Relaxed structures: P63/mmc LaSeF(10-12) on I-42d AgGaSe2(110)

2 cells of LaSeF(10-12) on 2 of AgGaSe2(110), with [1-210] along [1-10]; the film is strained by +0.6% and −0.1% in the plane and −0.1% along its normal. The learned potential PET-MAD placed the film on the substrate, for up to three pairs of terminations. DFT then relaxed up to 6 Å on each side of the interface, with the rest of the substrate held and the rest of the film rigid, and the same atoms of each slab alone.

The interface (22 Ag, 28 F, 22 Ga, 28 La and 72 Se atoms), relaxed in r2SCAN+rVV10:
172
Lattice="5.17 6.6954 0 -8.6709 6.6954 0 0 0 56" pbc="T T F"
Se -4.032 6.029 7.444
Se 2.889 6.029 7.444
Se 0 2.494 8.106
Se -1.75 9.19 8.106
Ag -4.598 3.78 8.551
Ag 2.323 3.78 8.551
Ga -2.223 6.889 8.562
Ga 4.698 6.889 8.562
Ag -4.92 6.541 9.861
Ag 2.001 6.541 9.861
Se -0.65 5.835 10.01
Se -2.401 12.53 10.01
Ga -0.903 3.424 10.119
Ga -2.653 10.119 10.119
Se -3.149 2.532 10.308
Se -4.899 9.227 10.308
Se 0.272 2.64 12.104
Se -1.478 9.336 12.104
Ag -0.018 0.014 12.249
Ag -1.768 6.71 12.249
Ga -6.093 10.031 12.239
Ga 0.827 10.031 12.239
Se -4.227 5.754 12.331
Se 2.694 5.754 12.331
Se -5.082 9.103 14.219
Se 1.839 9.103 14.219
Ag -0.875 3.348 14.349
Ga -5.211 6.695 14.349
Ga 1.71 6.695 14.349
Ag -2.626 10.043 14.349
Se -7.508 5.961 14.479
Se -0.587 5.961 14.479
Se -4.047 5.961 16.334
Se 2.873 5.961 16.334
Ga 0 0 16.464
Ag -4.336 3.348 16.464
Ag 2.585 3.348 16.464
Ga -1.75 6.695 16.464
Se 0.129 2.408 16.594
Se -1.621 9.103 16.594
Se -0.746 5.755 18.449
Se -2.497 12.451 18.449
Ga -0.875 3.348 18.579
Ag -5.211 6.695 18.579
Ag 1.71 6.695 18.579
Ga -2.626 10.043 18.579
Se -3.172 2.614 18.709
Se -4.923 9.309 18.709
Se 0.288 2.614 20.564
Se -1.462 9.309 20.564
Ag 0 0 20.694
Ga -4.335 3.348 20.694
Ga 2.585 3.348 20.694
Ag -1.75 6.695 20.694
Se -4.206 5.755 20.824
Se 2.714 5.755 20.824
Se -5.082 9.103 22.678
Se 1.839 9.103 22.678
Ag -0.875 3.348 22.809
Ga -5.211 6.695 22.809
Ga 1.71 6.695 22.809
Ag -2.626 10.043 22.809
Se -7.508 5.961 22.939
Se -0.587 5.961 22.939
Se -4.04 5.896 24.745
Se 2.92 5.903 24.746
Ga 0.009 0.015 24.915
Ga -1.764 6.684 24.938
Se 0.195 2.412 24.985
Ag 0.802 9.95 24.966
Se -1.683 9.107 25.097
Ag -5.981 9.948 25.054
Se -0.602 5.756 26.822
Ag -5.329 6.842 26.792
Ga -0.831 3.355 26.943
Ag 1.887 6.818 26.934
Se -2.555 12.543 26.977
Ga -2.536 10.137 27.121
Se -3.113 2.705 27.225
Se -4.838 9.383 27.355
Se 0.158 2.311 28.878
Se -3.844 6.352 28.924
Ga -4.096 4.05 29.01
Se -1.11 9.67 28.998
Ag -1.273 6.97 29.097
Se 2.069 5.485 29.192
Ag 4.756 6.276 29.217
Ga -6.2 9.813 29.305
F -3.158 8.888 31.189
Se -3.264 3.627 31.337
F -5.754 5.523 31.292
La -0.151 4.137 31.361
La 2.454 7.346 31.45
Se -6.226 8.954 31.584
Se -0.646 7.076 31.698
Se -3.757 12.232 31.78
La -3.937 6.848 31.956
F -0.766 1.921 32.086
La -1.46 10.237 32.077
F 1.755 5.222 32.284
F -2.63 5.808 33.806
La 0.469 0.868 33.924
F 0.006 9.263 33.853
La 3.099 4.219 33.958
Se -0.139 3.969 34.418
Se -5.741 5.661 34.424
Se 2.488 7.37 34.448
Se -3.148 8.969 34.419
La -0.71 7.087 34.825
F -6.274 8.746 34.764
La -3.313 3.757 34.881
F -3.703 12.12 34.874
F -1.987 2.756 36.66
F 0.598 6.104 36.66
La -5.03 7.778 36.66
La -2.445 11.125 36.66
Se 0.499 0.836 37.114
Se 3.084 4.184 37.114
Se -2.544 5.858 37.114
Se 0.041 9.205 37.114
La -0.057 3.937 37.567
F -5.685 5.611 37.567
La 2.528 7.285 37.567
F -3.1 8.959 37.567
F 1.219 2.952 39.38
La -4.409 4.626 39.38
F 3.804 6.3 39.38
La -1.824 7.974 39.38
Se -1.922 2.706 39.834
Se 0.663 6.054 39.834
Se -4.965 7.727 39.834
Se -2.38 11.075 39.834
La 0.565 0.786 40.287
La 3.15 4.133 40.287
F -2.478 5.807 40.287
F 0.107 9.155 40.287
La -1.202 4.822 42.1
F -6.83 6.496 42.1
La 1.383 8.17 42.1
F -4.245 9.844 42.1
Se 1.284 2.902 42.553
Se -4.344 4.576 42.553
Se 3.869 6.25 42.553
Se -1.759 7.923 42.553
F -1.857 2.655 43.007
F 0.728 6.003 43.007
La -4.9 7.677 43.007
La -2.315 11.025 43.007
F -3.649 6.712 44.759
F -1.064 10.059 44.759
La -0.542 1.642 44.855
La 2.043 4.99 44.855
Se -1.143 4.771 45.225
Se 1.442 8.119 45.225
Se -6.797 6.467 45.292
Se -4.212 9.815 45.292
F 1.361 2.845 45.822
La -4.399 4.619 45.798
F 3.946 6.193 45.822
La -1.814 7.967 45.798
F -3.06 3.583 47.635
F -0.475 6.93 47.635
La -5.933 8.472 47.63
La -3.348 11.82 47.63
Se -3.535 6.618 47.891
Se -0.95 9.966 47.891
Se -0.634 1.715 48.117
La -1.042 4.699 48.071
Se 1.951 5.063 48.117
La 1.543 8.047 48.071
F -6.899 6.544 48.565
F -4.314 9.892 48.565

The strained slab of P63/mmc LaSeF(10-12) alone (28 F, 28 La and 28 Se atoms), relaxed in r2SCAN+rVV10:
84
Lattice="5.17 6.6954 0 -8.6709 6.6954 0 0 0 30.72" pbc="T T F"
F -5.601 5.55 6.608
F -3.017 8.898 6.609
Se -3.206 3.703 7.099
La -0.2 4.054 7.11
Se -0.621 7.05 7.098
La 2.385 7.402 7.11
Se -6.386 8.829 7.294
Se -3.801 12.177 7.294
F -0.766 1.819 7.519
F 1.819 5.167 7.52
La -3.981 6.971 7.577
La -1.396 10.319 7.577
La 0.539 0.81 9.408
La 3.124 4.158 9.408
F -2.608 5.913 9.38
F -0.024 9.26 9.38
Se -5.715 5.64 9.896
Se -3.13 8.988 9.896
Se -0.107 3.982 9.965
Se 2.478 7.329 9.965
La -3.29 3.767 10.355
La -0.705 7.115 10.355
F -6.27 8.74 10.422
F -3.685 12.088 10.422
F -1.978 2.755 12.187
F 0.607 6.103 12.187
La -5.021 7.776 12.187
La -2.436 11.124 12.187
Se 0.508 0.835 12.64
Se 3.093 4.182 12.64
Se -2.534 5.856 12.64
Se 0.051 9.204 12.64
La -0.048 3.936 13.093
F -5.676 5.61 13.093
La 2.537 7.284 13.093
F -3.091 8.957 13.093
F 1.228 2.951 14.906
La -4.4 4.625 14.906
F 3.813 6.298 14.906
La -1.815 7.972 14.906
Se -1.913 2.704 15.36
Se 0.672 6.052 15.36
Se -4.956 7.726 15.36
Se -2.371 11.074 15.36
La 0.574 0.784 15.813
La 3.159 4.132 15.813
F -2.469 5.806 15.813
F 0.116 9.153 15.813
La -1.193 4.821 17.626
F -6.821 6.494 17.626
La 1.392 8.168 17.626
F -4.236 9.842 17.626
Se 1.293 2.9 18.079
Se -4.335 4.574 18.079
Se 3.878 6.248 18.079
Se -1.75 7.922 18.079
F -1.848 2.654 18.533
F 0.737 6.002 18.533
La -4.891 7.676 18.533
La -2.306 11.023 18.533
F -3.64 6.71 20.285
F -1.055 10.058 20.285
La -0.533 1.641 20.381
La 2.052 4.989 20.381
Se -1.134 4.77 20.752
Se -6.788 6.465 20.818
Se 1.451 8.117 20.752
Se -4.203 9.813 20.818
F 1.37 2.844 21.348
La -4.389 4.618 21.325
F 3.955 6.192 21.348
La -1.804 7.965 21.325
F -3.051 3.581 23.161
F -0.466 6.929 23.161
La -5.924 8.47 23.157
La -3.339 11.818 23.157
Se -3.526 6.617 23.417
Se -0.941 9.964 23.417
Se -0.625 1.714 23.643
La -1.033 4.698 23.598
Se 1.96 5.061 23.643
La 1.552 8.046 23.598
F -6.89 6.542 24.091
F -4.305 9.89 24.091
